Relaxed structures from a DFT study of CH3CH(CH2)NCHCHNCH(CH3)CH3 adsorbed on Ni-terminated δ-Ni2Si(100) (axes b < a < c)

They can include metastable forms and reference structures, such as a clean host or a free molecule. Learned potentials proposed many of the starting structures, and made any amorphous part.

A slab (C8H15N2Ni72Si36), relaxed in rev-vdW-DF2 with the first 48 atoms held:
133
Lattice="13.1821 0 0 -5.6624 11.904 0 0 0 25" pbc="T T F"
Ni -0.02 1.707 6
Ni 10.021 3.691 6
Ni 6.881 5.675 6
Ni 3.74 7.659 6
Ni 0.599 9.643 6
Ni -2.542 11.627 6
Ni 4.464 1.849 6.646
Ni 1.323 3.833 6.646
Ni -1.818 5.817 6.646
Ni 8.223 7.801 6.646
Ni 5.083 9.785 6.646
Ni 1.942 11.769 6.646
Si 8.826 1.8 6.872
Si 5.686 3.784 6.872
Si 2.545 5.768 6.872
Si -0.596 7.752 6.872
Si -3.737 9.736 6.872
Si 6.305 11.72 6.872
Si 2.235 1.8 7.232
Si -0.905 3.784 7.232
Si 9.136 5.768 7.232
Si 5.995 7.752 7.232
Si 2.854 9.736 7.232
Si -0.286 11.72 7.232
Ni 11.055 1.849 7.459
Ni 7.914 3.833 7.459
Ni 4.773 5.817 7.459
Ni 1.632 7.801 7.459
Ni -1.508 9.785 7.459
Ni -4.649 11.769 7.459
Ni 6.571 1.707 8.104
Ni 3.43 3.691 8.104
Ni 0.289 5.675 8.104
Ni -2.851 7.659 8.104
Ni 7.19 9.643 8.104
Ni 4.049 11.627 8.104
Ni 3.47 0.277 8.508
Ni 0.33 2.261 8.508
Ni 10.371 4.245 8.508
Ni 7.23 6.229 8.508
Ni 4.09 8.213 8.508
Ni 0.949 10.197 8.508
Ni 12.169 0.135 9.154
Ni 9.028 2.119 9.154
Ni 5.887 4.103 9.154
Ni 2.747 6.087 9.154
Ni -0.394 8.071 9.154
Ni -3.535 10.055 9.154
Si 4.672 2.151 9.335
Si 1.52 4.155 9.315
Si -1.621 6.142 9.347
Si 7.797 0.179 9.366
Si 8.424 8.122 9.354
Si 5.29 10.106 9.358
Si 1.199 0.142 9.793
Si 11.24 2.125 9.782
Si 8.097 4.12 9.771
Si 4.941 6.095 9.786
Si 1.805 8.09 9.79
Si -1.328 10.067 9.772
Ni 2.425 2.096 9.884
Ni -0.725 4.08 9.896
Ni 9.314 6.053 9.928
Ni 6.177 8.043 9.925
Ni 3.045 10.027 9.915
Ni 5.555 0.096 9.985
Ni 10.022 0.237 10.534
Ni 0.607 6.192 10.54
Ni -2.544 8.148 10.513
Ni 7.518 10.164 10.54
Ni 6.909 2.205 10.557
Ni 3.735 4.184 10.616
Ni 0.035 1.766 11.026
Ni 10.075 3.735 11.031
Ni 6.903 5.752 11.024
Ni 3.774 7.717 11.033
Ni 0.645 9.715 11.05
Ni -2.484 11.701 11.045
Ni 1.316 3.802 11.535
Ni 4.48 1.835 11.579
Ni -1.829 5.8 11.581
Ni 8.215 7.793 11.586
Ni 5.072 9.768 11.592
Ni 1.889 11.755 11.615
Si 5.644 3.759 12.047
Ni -1.536 9.719 12.106
Si 8.828 1.746 12.193
Si 2.27 1.797 12.198
Ni 11.075 1.806 12.199
Si -0.911 3.769 12.21
Ni 7.926 3.855 12.165
Si 2.502 5.689 12.195
Ni 4.755 5.816 12.238
Ni 1.622 7.774 12.211
Si 2.835 9.737 12.241
Ni -4.661 11.756 12.214
Si 9.14 5.782 12.264
Si -0.634 7.664 12.295
Si 5.994 7.749 12.259
Si -3.784 9.678 12.288
Si 6.266 11.628 12.339
Si -0.313 11.735 12.455
Ni 6.66 1.795 12.928
Ni 0.281 5.619 12.889
Ni -2.867 7.637 12.897
Ni 7.176 9.603 12.918
Ni 4.023 11.6 12.891
Ni 3.351 3.684 13.099
C -0.795 11.52 14.349
H 0.514 2.602 14.425
H -1.831 11.9 14.383
H 5.708 3.719 14.597
H -0.827 10.456 14.638
H 0.866 5.126 14.651
N 6.101 1.71 14.755
H 1.976 11.374 14.773
C 5.381 2.764 15.029
N 3.131 3.441 15.039
C 5.754 0.392 15.331
C 0.859 2.5 15.463
H 1.295 1.497 15.583
C 4.086 2.821 15.675
C 1.29 4.99 15.677
C 1.381 11.562 15.682
C 1.867 3.588 15.818
H 2.048 5.769 15.829
H -0.019 2.579 16.122
H 1.148 10.593 16.149
H 5.185 0.556 16.266
H 7.655 0.25 16.378
H 0.464 5.133 16.387
H 3.9 2.356 16.654
H 2.152 3.461 16.88

A slab (C8H15N2Ni72Si36), relaxed in rev-vdW-DF2 with the first 48 atoms held:
133
Lattice="13.1821 0 0 -5.6624 11.904 0 0 0 25" pbc="T T F"
Ni -0.02 1.707 6
Ni 10.021 3.691 6
Ni 6.881 5.675 6
Ni 3.74 7.659 6
Ni 0.599 9.643 6
Ni -2.542 11.627 6
Ni 4.464 1.849 6.646
Ni 1.323 3.833 6.646
Ni -1.818 5.817 6.646
Ni 8.223 7.801 6.646
Ni 5.083 9.785 6.646
Ni 1.942 11.769 6.646
Si 8.826 1.8 6.872
Si 5.686 3.784 6.872
Si 2.545 5.768 6.872
Si -0.596 7.752 6.872
Si -3.737 9.736 6.872
Si 6.305 11.72 6.872
Si 2.235 1.8 7.232
Si -0.905 3.784 7.232
Si 9.136 5.768 7.232
Si 5.995 7.752 7.232
Si 2.854 9.736 7.232
Si -0.286 11.72 7.232
Ni 11.055 1.849 7.459
Ni 7.914 3.833 7.459
Ni 4.773 5.817 7.459
Ni 1.632 7.801 7.459
Ni -1.508 9.785 7.459
Ni -4.649 11.769 7.459
Ni 6.571 1.707 8.104
Ni 3.43 3.691 8.104
Ni 0.289 5.675 8.104
Ni -2.851 7.659 8.104
Ni 7.19 9.643 8.104
Ni 4.049 11.627 8.104
Ni 3.47 0.277 8.508
Ni 0.33 2.261 8.508
Ni 10.371 4.245 8.508
Ni 7.23 6.229 8.508
Ni 4.09 8.213 8.508
Ni 0.949 10.197 8.508
Ni 12.169 0.135 9.154
Ni 9.028 2.119 9.154
Ni 5.887 4.103 9.154
Ni 2.747 6.087 9.154
Ni -0.394 8.071 9.154
Ni -3.535 10.055 9.154
Si 7.801 0.163 9.241
Si 4.671 2.162 9.329
Si 1.517 4.158 9.327
Si -1.619 6.139 9.347
Si 8.425 8.121 9.358
Si 5.283 10.102 9.382
Si 1.198 0.133 9.794
Si 11.238 2.134 9.775
Si 8.095 4.122 9.775
Si 4.932 6.095 9.795
Si 1.81 8.083 9.782
Si -1.333 10.064 9.785
Ni 5.56 0.099 9.915
Ni 2.425 2.092 9.873
Ni -0.729 4.077 9.918
Ni 9.318 6.056 9.927
Ni 6.175 8.037 9.921
Ni 3.035 10.024 9.956
Ni 10.066 0.228 10.541
Ni 6.887 2.228 10.542
Ni 0.601 6.185 10.528
Ni -2.533 8.168 10.529
Ni 7.5 10.154 10.541
Ni 3.735 4.171 10.593
Ni 0.04 1.769 11.007
Ni 10.043 3.72 11.049
Ni 6.901 5.733 11.026
Ni 3.763 7.692 11.066
Ni 0.647 9.73 11.073
Ni -2.514 11.668 11.077
Ni 1.971 11.844 11.437
Ni 4.481 1.75 11.552
Ni 1.322 3.828 11.556
Ni -1.841 5.783 11.576
Ni 8.203 7.775 11.587
Ni 4.989 9.743 11.622
Si 2.183 1.794 12.148
Si 8.867 1.81 12.143
Si 5.634 3.69 12.062
Ni 11.113 1.809 12.204
Si -0.897 3.773 12.249
Ni 7.878 3.831 12.224
Ni 4.758 5.771 12.234
Si -0.656 7.657 12.247
Si 5.968 7.734 12.245
Ni 1.6 7.757 12.182
Ni -1.544 9.731 12.196
Ni -4.691 11.736 12.222
Si 2.501 5.678 12.305
Si 9.122 5.752 12.256
Si -3.802 9.654 12.329
Si 2.716 9.787 12.341
Si -0.199 11.59 12.319
Si 6.238 11.595 12.266
Ni 6.676 1.662 12.935
Ni 0.266 5.633 12.895
Ni -2.882 7.609 12.901
Ni 7.143 9.583 12.902
Ni 4.003 11.671 12.884
Ni 3.402 3.615 13.022
H 3.887 1.109 13.937
N 6.187 0.074 14.07
C 2.698 10.514 14.201
C 4.523 1.797 14.505
H 3.512 11.298 14.48
H 0.216 9.231 14.561
C 5.836 1.269 14.733
H 5.488 5.44 14.723
N 3.992 2.982 14.771
H 3.054 9.654 14.794
C 1.398 11.037 14.86
H 6.578 4.066 15.011
C 0.523 9.895 15.38
C 5.77 4.665 15.457
H 6.463 1.575 15.576
H 3.096 5.402 15.575
H 1.719 11.638 15.73
C 4.552 3.825 15.847
H -0.383 10.292 15.862
H 1.08 9.301 16.12
C 3.428 4.717 16.372
H 6.165 5.171 16.351
H 4.855 3.132 16.656
H 2.564 4.117 16.689
H 3.779 5.317 17.224

A slab (C8H15N2Ni72Si36), relaxed in rev-vdW-DF2 with the first 48 atoms held:
133
Lattice="13.1821 0 0 -5.6624 11.904 0 0 0 25" pbc="T T F"
Ni -0.02 1.707 6
Ni 10.021 3.691 6
Ni 6.881 5.675 6
Ni 3.74 7.659 6
Ni 0.599 9.643 6
Ni -2.542 11.627 6
Ni 4.464 1.849 6.646
Ni 1.323 3.833 6.646
Ni -1.818 5.817 6.646
Ni 8.223 7.801 6.646
Ni 5.083 9.785 6.646
Ni 1.942 11.769 6.646
Si 8.826 1.8 6.872
Si 5.686 3.784 6.872
Si 2.545 5.768 6.872
Si -0.596 7.752 6.872
Si -3.737 9.736 6.872
Si 6.305 11.72 6.872
Si 2.235 1.8 7.232
Si -0.905 3.784 7.232
Si 9.136 5.768 7.232
Si 5.995 7.752 7.232
Si 2.854 9.736 7.232
Si -0.286 11.72 7.232
Ni 11.055 1.849 7.459
Ni 7.914 3.833 7.459
Ni 4.773 5.817 7.459
Ni 1.632 7.801 7.459
Ni -1.508 9.785 7.459
Ni -4.649 11.769 7.459
Ni 6.571 1.707 8.104
Ni 3.43 3.691 8.104
Ni 0.289 5.675 8.104
Ni -2.851 7.659 8.104
Ni 7.19 9.643 8.104
Ni 4.049 11.627 8.104
Ni 3.47 0.277 8.508
Ni 0.33 2.261 8.508
Ni 10.371 4.245 8.508
Ni 7.23 6.229 8.508
Ni 4.09 8.213 8.508
Ni 0.949 10.197 8.508
Ni 12.169 0.135 9.154
Ni 9.028 2.119 9.154
Ni 5.887 4.103 9.154
Ni 2.747 6.087 9.154
Ni -0.394 8.071 9.154
Ni -3.535 10.055 9.154
Si 4.673 2.151 9.319
Si 1.518 4.157 9.321
Si 7.796 0.184 9.373
Si -1.618 6.139 9.357
Si 8.425 8.121 9.354
Si 5.29 10.107 9.354
Si 1.196 0.141 9.795
Si 11.235 2.124 9.785
Si 8.097 4.116 9.772
Si 4.944 6.099 9.783
Si 1.803 8.09 9.792
Si -1.328 10.06 9.777
Ni 2.423 2.094 9.876
Ni -0.724 4.076 9.909
Ni 9.316 6.052 9.927
Ni 6.178 8.044 9.923
Ni 3.042 10.031 9.909
Ni 5.554 0.092 9.973
Ni 10.018 0.238 10.538
Ni 0.61 6.19 10.537
Ni -2.542 8.146 10.517
Ni 7.518 10.162 10.54
Ni 6.907 2.207 10.584
Ni 3.738 4.182 10.584
Ni 0.023 1.761 11.034
Ni 10.076 3.741 11.03
Ni 6.911 5.749 11.026
Ni 3.774 7.725 11.029
Ni -2.489 11.68 11.046
Ni 0.648 9.72 11.052
Ni 4.476 1.814 11.547
Ni 1.329 3.796 11.545
Ni -1.823 5.792 11.593
Ni 8.215 7.792 11.587
Ni 5.072 9.774 11.587
Ni 1.868 11.78 11.63
Si 5.643 3.756 12.058
Ni -1.534 9.704 12.125
Si 8.794 1.743 12.213
Si 2.267 1.78 12.175
Ni 11.053 1.814 12.206
Si -0.898 3.76 12.232
Ni 7.926 3.852 12.169
Si 2.509 5.68 12.208
Ni 4.761 5.821 12.212
Ni 1.623 7.768 12.209
Si 2.831 9.741 12.221
Ni -4.663 11.749 12.217
Si 9.141 5.779 12.261
Si -0.629 7.65 12.317
Si 5.993 7.755 12.256
Si -3.784 9.671 12.291
Si 6.262 11.638 12.34
Si -0.335 11.718 12.446
Ni 0.294 5.609 12.896
Ni -2.868 7.629 12.902
Ni 7.172 9.607 12.917
Ni 4.018 11.599 12.891
Ni 6.563 1.802 12.995
Ni 3.445 3.655 13.004
C -0.787 11.522 14.348
H 3.953 0.221 14.432
H 0.779 2.62 14.523
H -1.071 10.484 14.596
H 1.935 10.764 14.641
C 5.887 2.483 14.848
H 6.449 3.433 14.821
H 1.354 5.077 14.801
N 6.617 1.359 14.9
N 3.522 3.232 14.888
C 5.96 0.103 15.324
C 4.536 2.633 15.42
H 1.618 1.383 15.5
C 1.241 2.418 15.499
C 1.377 10.961 15.57
C 2.351 3.419 15.803
C 1.853 4.859 15.769
H 2.672 5.581 15.893
H 0.936 10.014 15.913
H 5.467 0.311 16.298
H 0.457 2.5 16.267
H 2.092 11.318 16.325
H 4.438 2.26 16.456
H 1.115 5.011 16.57
H 2.728 3.219 16.824
